Relaxed surfaces of Ba2NiMoO6 (Fm-3m)

Miller indices refer to the conventional cell with roughly a = 8.0 Å. A slab's termination, or an adsorbate's site, needn't be the most stable one. Unless it was free, the lattice is the bulk crystal's, which may come from another functional.

A (111) slab (8 Ba, 4 Mo, 4 Ni and 24 O atoms), relaxed in r2SCAN:
40
Lattice="5.6926 0 0 0 9.8598 0 0 0 25.0959" pbc="T T F"
Ni 0 0.005 8.515
O 0 1.746 8.961
Ba 0 6.509 9.038
O 1.484 8.973 9.02
O 4.209 8.973 9.02
Ba 2.846 1.733 9.148
O 1.349 4.074 9.149
O 4.344 4.074 9.149
O 2.846 6.693 9.157
Mo 0 3.36 10.117
Mo 2.846 8.157 10.212
O 1.369 2.465 11.3
O 4.324 2.465 11.3
O 0 4.892 11.321
O 1.463 7.445 11.323
O 4.23 7.445 11.323
O 2.846 9.816 11.274
Ba 2.846 4.888 11.355
Ba 0 0.044 11.563
Ni 2.846 1.643 12.548
Ni 0 6.573 12.548
Ba 0 3.242 13.533
Ba 2.846 8.259 13.741
O 1.369 0.822 13.796
O 4.324 0.822 13.796
O 2.846 3.33 13.821
O 1.463 5.701 13.773
O 4.23 5.701 13.773
O 0 8.254 13.775
Mo 2.846 4.989 14.884
Mo 0 9.786 14.979
Ba 2.846 1.553 15.948
O 2.846 6.453 15.939
O 1.349 9.073 15.947
O 4.344 9.073 15.947
O 0 1.54 16.135
O 1.484 4.174 16.076
O 4.209 4.174 16.076
Ba 0 6.638 16.058
Ni 0 3.281 16.581

A (111) slab with CO added as an adsorbate (8 Ba, 1 C, 4 Mo, 4 Ni and 25 O atoms), relaxed in r2SCAN with the first 29 atoms held:
42
Lattice="5.6926 0 0 0 9.8598 0 0 0 25.0959" pbc="T T F"
Ni 0 0.005 7.265
O 0 1.746 7.711
Ba 0 6.509 7.788
O 1.484 8.973 7.77
O 4.209 8.973 7.77
Ba 2.846 1.733 7.898
O 1.349 4.074 7.899
O 4.344 4.074 7.899
O 2.846 6.693 7.907
Mo 0 3.36 8.867
Mo 2.846 8.157 8.962
O 1.369 2.465 10.05
O 4.324 2.465 10.05
O 2.846 9.816 10.024
O 0 4.892 10.071
Ba 2.846 4.888 10.105
O 1.463 7.445 10.073
O 4.23 7.445 10.073
Ba 0 0.044 10.313
Ni 2.846 1.643 11.298
Ni 0 6.573 11.298
Ba 0 3.242 12.283
O 1.369 0.822 12.546
O 4.324 0.822 12.546
O 1.463 5.701 12.523
O 4.23 5.701 12.523
O 0 8.254 12.525
Ba 2.846 8.259 12.491
O 2.846 3.33 12.571
Mo 2.847 4.962 13.656
Mo 0 9.772 13.702
Ba 2.846 1.59 14.681
O 2.848 6.46 14.681
O 1.338 9.133 14.721
O 4.356 9.133 14.723
O 0.001 1.652 14.818
O 1.459 4.138 14.758
O 4.236 4.138 14.757
Ba 0 6.582 14.781
Ni 0 3.26 15.624
C 0.004 3.937 17.285
O 0.007 4.35 18.35

A (111) slab with CO added as an adsorbate (8 Ba, 1 C, 4 Mo, 4 Ni and 25 O atoms, net moment 2 μB), relaxed in r2SCAN with the first 29 atoms held:
42
Lattice="5.6926 0 0 0 9.8598 0 0 0 25.0959" pbc="T T F"
Ni 0 0.005 7.265
O 0 1.746 7.711
Ba 0 6.509 7.788
O 1.484 8.973 7.77
O 4.209 8.973 7.77
Ba 2.846 1.733 7.898
O 1.349 4.074 7.899
O 4.344 4.074 7.899
O 2.846 6.693 7.907
Mo 0 3.36 8.867
Mo 2.846 8.157 8.962
O 1.369 2.465 10.05
O 4.324 2.465 10.05
O 2.846 9.816 10.024
O 0 4.892 10.071
Ba 2.846 4.888 10.105
O 1.463 7.445 10.073
O 4.23 7.445 10.073
Ba 0 0.044 10.313
Ni 2.846 1.643 11.298
Ni 0 6.573 11.298
Ba 0 3.242 12.283
O 1.369 0.822 12.546
O 4.324 0.822 12.546
O 1.463 5.701 12.523
O 4.23 5.701 12.523
O 0 8.254 12.525
Ba 2.846 8.259 12.491
O 2.846 3.33 12.571
Mo 2.986 4.952 13.557
Mo 0.009 0.005 13.739
O 4.166 4.034 14.668
O 1.35 9.06 14.697
O 4.358 9.064 14.705
O 0.015 1.631 14.752
Ba 2.868 1.438 14.914
O 2.582 6.113 14.86
Ba 0.031 6.752 15.004
Ni 0.009 3.273 15.557
C 1.367 3.541 16.684
O 0.636 4.593 16.771
O 2.393 3.121 17.173

A (111) slab with H2O added as an adsorbate (8 Ba, 2 H, 4 Mo, 4 Ni and 25 O atoms), relaxed in r2SCAN with the first 29 atoms held:
43
Lattice="5.6926 0 0 0 9.8598 0 0 0 25.0959" pbc="T T F"
Ni 0 0.005 7.265
O 0 1.746 7.711
Ba 0 6.509 7.788
O 1.484 8.973 7.77
O 4.209 8.973 7.77
Ba 2.846 1.733 7.898
O 1.349 4.074 7.899
O 4.344 4.074 7.899
O 2.846 6.693 7.907
Mo 0 3.36 8.867
Mo 2.846 8.157 8.962
O 1.369 2.465 10.05
O 4.324 2.465 10.05
O 2.846 9.816 10.024
O 0 4.892 10.071
Ba 2.846 4.888 10.105
O 1.463 7.445 10.073
O 4.23 7.445 10.073
Ba 0 0.044 10.313
Ni 2.846 1.643 11.298
Ni 0 6.573 11.298
Ba 0 3.242 12.283
O 1.369 0.822 12.546
O 4.324 0.822 12.546
O 1.463 5.701 12.523
O 4.23 5.701 12.523
O 0 8.254 12.525
Ba 2.846 8.259 12.491
O 2.846 3.33 12.571
Mo 2.836 4.977 13.613
Mo 0.006 9.78 13.725
Ba 2.852 1.536 14.716
O 2.879 6.451 14.706
O 1.352 9.067 14.691
O 4.341 9.086 14.698
O 1.499 4.164 14.813
O 4.201 4.161 14.827
O 0.015 1.543 14.877
Ba 5.637 6.66 14.907
Ni 0 3.285 15.322
H 2.343 6.388 16.296
O 1.745 6.281 17.082
H 1.833 5.346 17.287

A (111) slab (8 Ba, 4 Mo, 4 Ni and 24 O atoms), relaxed in HSE06+D4 with the first 29 atoms held:
40
Lattice="5.6926 0 0 0 9.8598 0 0 0 25.0959" pbc="T T F"
Ni 0 0.005 7.265
O 0 1.746 7.711
Ba 0 6.509 7.788
O 1.484 8.973 7.77
O 4.209 8.973 7.77
Ba 2.846 1.733 7.898
O 1.349 4.074 7.899
O 4.344 4.074 7.899
O 2.846 6.693 7.907
Mo 0 3.36 8.867
Mo 2.846 8.157 8.962
O 1.369 2.465 10.05
O 4.324 2.465 10.05
O 2.846 9.816 10.024
O 0 4.892 10.071
Ba 2.846 4.888 10.105
O 1.463 7.445 10.073
O 4.23 7.445 10.073
Ba 0 0.044 10.313
Ni 2.846 1.643 11.298
Ni 0 6.573 11.298
Ba 0 3.242 12.283
O 1.369 0.822 12.546
O 4.324 0.822 12.546
O 1.463 5.701 12.523
O 4.23 5.701 12.523
O 0 8.254 12.525
Ba 2.846 8.259 12.491
O 2.846 3.33 12.571
Mo 2.846 4.99 13.613
Mo 0 9.789 13.715
Ba 2.846 1.555 14.643
O 2.846 6.437 14.654
O 1.337 9.081 14.666
O 4.356 9.081 14.666
O 0 1.538 14.846
O 1.492 4.176 14.788
O 4.2 4.176 14.788
Ba 0 6.635 14.75
Ni 0 3.286 15.306

A (111) slab with H2O added as an adsorbate (8 Ba, 2 H, 4 Mo, 4 Ni and 25 O atoms), relaxed in HSE06+D4 with the first 29 atoms held:
43
Lattice="5.6926 0 0 0 9.8598 0 0 0 25.0959" pbc="T T F"
Ni 0 0.005 7.265
O 0 1.746 7.711
Ba 0 6.509 7.788
O 1.484 8.973 7.77
O 4.209 8.973 7.77
Ba 2.846 1.733 7.898
O 1.349 4.074 7.899
O 4.344 4.074 7.899
O 2.846 6.693 7.907
Mo 0 3.36 8.867
Mo 2.846 8.157 8.962
O 1.369 2.465 10.05
O 4.324 2.465 10.05
O 2.846 9.816 10.024
O 0 4.892 10.071
Ba 2.846 4.888 10.105
O 1.463 7.445 10.073
O 4.23 7.445 10.073
Ba 0 0.044 10.313
Ni 2.846 1.643 11.298
Ni 0 6.573 11.298
Ba 0 3.242 12.283
O 1.369 0.822 12.546
O 4.324 0.822 12.546
O 1.463 5.701 12.523
O 4.23 5.701 12.523
O 0 8.254 12.525
Ba 2.846 8.259 12.491
O 2.846 3.33 12.571
Mo 2.834 4.976 13.592
Mo 0.008 9.785 13.713
Ba 2.855 1.539 14.661
O 2.886 6.435 14.67
O 1.343 9.076 14.657
O 4.354 9.095 14.668
O 0.018 1.542 14.838
O 1.512 4.166 14.774
O 4.196 4.162 14.788
Ba 5.62 6.663 14.839
Ni 0.003 3.292 15.3
H 2.319 6.428 16.239
O 1.711 6.348 17.018
H 1.832 5.441 17.301
